Relaxed surfaces of Sc4S4Se (Cm)

Miller indices refer to the conventional cell with roughly a = 12.3 Å, b = 3.7 Å, c = 9.1 Å, beta = 120.0°. A slab's termination, or an adsorbate's site, needn't be the most stable one. Unless it was free, the lattice is the bulk crystal's, which may come from another functional.

A (31-2) slab (16 S, 16 Sc and 4 Se atoms), relaxed in r2SCAN+rVV10 with the first 18 atoms held:
36
Lattice="8.231 0 0 -0.0247 8.2869 0 0 0 22.7709" pbc="T T F"
Sc 2.418 0.91 10.052
Se 4.972 1.68 10.116
S 1.661 3.342 10.105
Sc 4.088 4.153 10.061
S 6.562 5.001 10.073
Sc 0.816 5.747 10.065
S 3.258 6.653 10.066
Sc 5.741 7.454 10.073
S -0.018 8.235 10.062
Sc 8.18 0.086 12.655
Se 2.503 0.855 12.719
S 7.423 2.517 12.707
Sc 1.619 3.328 12.664
S 4.092 4.176 12.676
Sc 6.578 4.922 12.667
S 0.788 5.828 12.668
Sc 3.272 6.629 12.675
S 5.744 7.41 12.665
Se 7.276 2.45 6.858
S 2.473 0.731 7.393
S 4.16 4.175 7.427
S 0.762 5.908 7.405
S 5.719 7.43 7.385
Sc 4.86 1.695 7.548
Sc 8.219 0.063 7.611
Sc 6.617 4.918 7.622
Sc 3.244 6.58 7.625
Sc 4.107 4.032 15.121
Sc 0.833 5.814 15.116
Sc 5.609 7.603 15.108
Sc 7.397 2.54 15.159
S 1.608 3.415 15.347
S 3.308 6.496 15.34
S 6.551 5.024 15.351
Se 8.198 0.018 15.463
S 5.073 1.74 15.665

A (001) slab (8 S, 8 Sc and 2 Se atoms), relaxed in r2SCAN+rVV10 with the first 7 atoms held:
18
Lattice="3.6809 0 0 -1.8405 6.1043 0 0 0 29.1183" pbc="T T F"
S 0 3.338 12.101
Sc 1.84 4.925 13.016
Se 1.84 0.6 13.769
S 1.84 3.904 15.35
Sc 0 5.512 16.109
S 0 1.078 16.921
Sc 1.84 2.765 17.63
S 0 5.69 7.482
Sc 0 0.998 8.348
S 1.84 2.772 8.953
Sc 0 4.456 9.707
S 1.84 6.071 10.634
Sc 1.84 1.692 11.359
S 0 4.432 18.447
Sc 1.84 6.082 19.312
S 1.84 1.652 20.046
Sc 0 3.366 20.711
Se 1.84 4.892 21.721

A (201) slab (12 S, 12 Sc and 3 Se atoms), relaxed in r2SCAN+rVV10 with the first 9 atoms held:
27
Lattice="3.6809 0 0 1.8405 13.1482 0 0 0 25.181" pbc="T T F"
S 3.681 5.671 11.118
Sc 1.84 3.929 11.476
S 3.681 2.106 11.831
Sc 1.84 0.332 12.277
S 1.84 11.66 12.565
Sc 3.681 9.854 12.964
S 1.84 8.075 13.374
Sc 3.681 6.257 13.597
Se 1.84 4.382 14.063
S 1.84 10.323 7.488
S 1.84 6.79 7.831
Sc 3.681 8.702 7.951
Sc 3.681 5.196 8.741
S 1.84 3.36 8.818
Sc 3.681 1.642 9.418
S 3.681 12.97 9.598
Sc 1.84 11.125 9.909
Se 3.681 9.224 10.433
S 1.84 0.806 14.742
Sc 1.84 12.201 15.196
S 3.681 10.366 15.59
Sc 1.84 8.557 15.779
S 3.681 6.842 16.341
Sc 1.84 5.028 16.499
Sc 1.84 1.521 17.092
S 3.681 3.409 17.324
Se 1.84 12.947 17.766

A (51-3) slab (24 S, 24 Sc and 6 Se atoms), relaxed in r2SCAN+rVV10 with the first 20 atoms held:
54
Lattice="8.287 0 0 -0.793 11.0144 0 0 0 26.1865" pbc="T T F"
S 5.848 7.819 10.958
S 0.79 6.203 11.339
Sc 6.587 5.4 11.537
S 4.179 4.595 11.774
Sc 1.745 3.854 11.9
S 7.485 3.025 12.115
Sc 4.983 2.224 12.306
Se 2.507 1.386 12.566
Sc -0.008 0.612 12.71
S 5.03 10.836 12.903
S -0.027 9.219 13.284
Sc 5.769 8.417 13.482
S 3.362 7.612 13.719
Sc 0.928 6.871 13.845
S 6.668 6.042 14.06
Sc 4.165 5.241 14.25
Se 1.69 4.402 14.511
Sc 7.462 3.628 14.654
S 5.005 2.838 14.847
S -0.052 1.222 15.229
S 2.289 0.023 7.382
S 5.075 9.539 7.807
Sc 7.553 10.142 7.901
Se 3.312 6.352 7.991
Sc 2.582 8.879 8.107
S 0.028 7.863 8.202
Sc 5.754 7.145 8.592
S 6.743 4.819 8.947
Sc 0.921 5.598 8.964
S 1.578 3.197 9.359
Sc 7.42 2.497 9.739
S 5.027 1.599 9.769
Sc 2.559 0.874 9.859
S 0.019 0.049 10.192
Sc 5.033 10.254 10.363
Se 2.552 9.4 10.628
Sc 0.025 8.617 10.772
Sc 5.744 0.407 15.413
S 2.523 10.594 15.634
Sc 0.074 9.856 15.794
S 5.856 9.021 15.987
Sc 3.356 8.226 16.29
Sc 6.648 6.541 16.45
Se 0.848 7.408 16.539
S 4.239 5.858 16.827
Sc 4.84 3.443 17.211
S 7.329 4.221 17.246
Sc 0.154 1.963 17.57
Sc 3.33 0.221 18.01
S 5.808 1.207 17.969
S 2.544 2.617 17.984
Sc 5.74 9.927 18.289
Se 0.007 10.517 18.536
S 3.541 9.044 18.798

A (101) slab (16 S, 16 Sc and 4 Se atoms), relaxed in r2SCAN+rVV10 with the first 18 atoms held:
36
Lattice="3.6809 0 0 0 18.3973 0 0 0 22.9105" pbc="T T F"
S 0 0.021 10.135
S 0 3.656 10.146
Sc 1.84 9.249 10.071
S 0 14.749 10.137
Sc 1.84 1.878 10.15
Se 0 7.319 10.155
S 0 11.075 10.215
Sc 1.84 12.9 10.168
Sc 1.84 16.59 10.218
Sc 0 3.736 12.692
Se 1.84 1.806 12.776
S 1.84 5.562 12.836
Sc 0 7.387 12.79
S 1.84 9.236 12.758
Sc 0 11.078 12.839
S 1.84 12.905 12.756
Sc 0 14.762 12.772
S 1.84 16.54 12.767
S 1.84 5.435 7.134
S 1.84 1.88 7.432
Se 1.84 12.97 7.443
S 1.84 16.659 7.441
S 1.84 8.971 7.529
Sc 0 7.304 7.62
Sc 0 0.085 7.686
Sc 0 3.699 7.724
Sc 0 14.771 7.663
Sc 1.84 9.253 15.246
Sc 1.84 16.741 15.206
Sc 1.84 1.921 15.293
Sc 1.84 5.526 15.282
S 0 10.892 15.397
S 0 3.738 15.498
S 0 7.351 15.529
Se 0 14.927 15.465
S 0 0.176 15.794

A (51-3) slab (24 S, 24 Sc and 6 Se atoms), relaxed in r2SCAN+rVV10 with the first 20 atoms held:
54
Lattice="8.287 0 0 -0.793 11.0144 0 0 0 26.4246" pbc="T T F"
Se 1.69 4.402 11.196
Sc 7.462 3.628 11.339
S 5.005 2.838 11.532
S -0.052 1.222 11.914
Sc 5.745 0.419 12.112
S 2.544 10.628 12.348
Sc 0.11 9.887 12.474
S 5.85 9.058 12.69
Sc 3.348 8.257 12.88
Se 0.872 7.419 13.141
Sc 6.644 6.645 13.284
S 4.188 5.855 13.477
S 7.418 4.238 13.858
Sc 4.927 3.436 14.056
S 2.52 2.631 14.293
Sc 0.086 1.889 14.419
S 5.826 1.06 14.634
Sc 3.323 0.26 14.825
Se 0.055 10.435 15.085
Sc 5.827 9.661 15.229
S 5.901 7.745 7.594
Sc -0.091 8.314 7.731
S 0.802 6.096 7.936
S 4.174 4.532 8.407
Sc 6.588 5.426 8.424
Se 2.442 1.319 8.454
S 7.427 2.997 8.734
Sc 1.711 3.836 8.698
Sc 4.913 2.196 9.158
Sc 0.041 0.701 9.528
S 5.1 10.887 9.531
S 0.011 9.274 9.97
Sc 5.75 8.456 10.097
S 3.355 7.627 10.373
Sc 0.885 6.884 10.512
S 6.659 6.068 10.799
Sc 4.183 5.268 10.936
S 3.352 8.855 15.383
S 6.609 7.252 15.808
Sc 4.132 6.428 16.002
S 1.713 5.594 16.288
Sc 7.499 4.869 16.436
Sc 2.552 3.186 16.646
S 4.997 4.056 16.644
Sc 5.812 1.605 17.023
Se 0.055 2.437 17.129
S 3.398 0.93 17.422
Sc 3.244 9.524 17.752
S 5.69 10.281 17.81
Sc 6.656 7.973 18.169
S 0.808 8.896 18.355
Sc 1.6 6.66 18.5
S 4.094 7.21 18.549
Se 7.579 5.653 19.063

A (11-1) slab (16 S, 16 Sc and 4 Se atoms), relaxed in r2SCAN+rVV10 with the first 14 atoms held:
36
Lattice="6.3757 0 0 -1.0944 8.2144 0 0 0 27.7626" pbc="T T F"
Se 5.356 1.569 11.537
Sc 4.215 3.914 11.848
S 3.143 6.296 12.19
Sc 3.122 0.502 12.531
S 2.144 2.828 12.887
Sc 1.053 5.111 13.196
S -0.024 7.48 13.534
S 5.283 4.079 14.228
Sc 4.224 6.416 14.562
Se 4.294 0.603 14.926
Sc 3.153 2.948 15.237
S 2.08 5.33 15.58
Sc 0.965 7.751 15.92
S 1.082 1.862 16.277
S 0.874 6.168 7.445
Se -0.267 2.419 7.605
Sc 0.893 0.094 8.038
Sc 5.411 4.841 8.547
S 4.158 7.205 8.81
Sc 4.248 1.463 9.235
S 3.238 3.79 9.426
Sc 2.088 6.09 9.74
S 2.14 0.287 10.159
S -0.002 5.01 10.831
Sc 5.32 7.378 11.186
Sc -0.042 4.154 16.574
S 5.262 6.543 16.935
S 4.204 3.072 17.596
Sc 3.182 5.432 18.015
Sc 2.028 1.981 18.518
Se 2.087 7.841 18.453
S 1.069 4.398 18.965
Sc -0.257 6.823 19.25
Sc 5.455 3.235 19.716
S 0.208 0.996 19.978
S 4.372 5.382 20.337
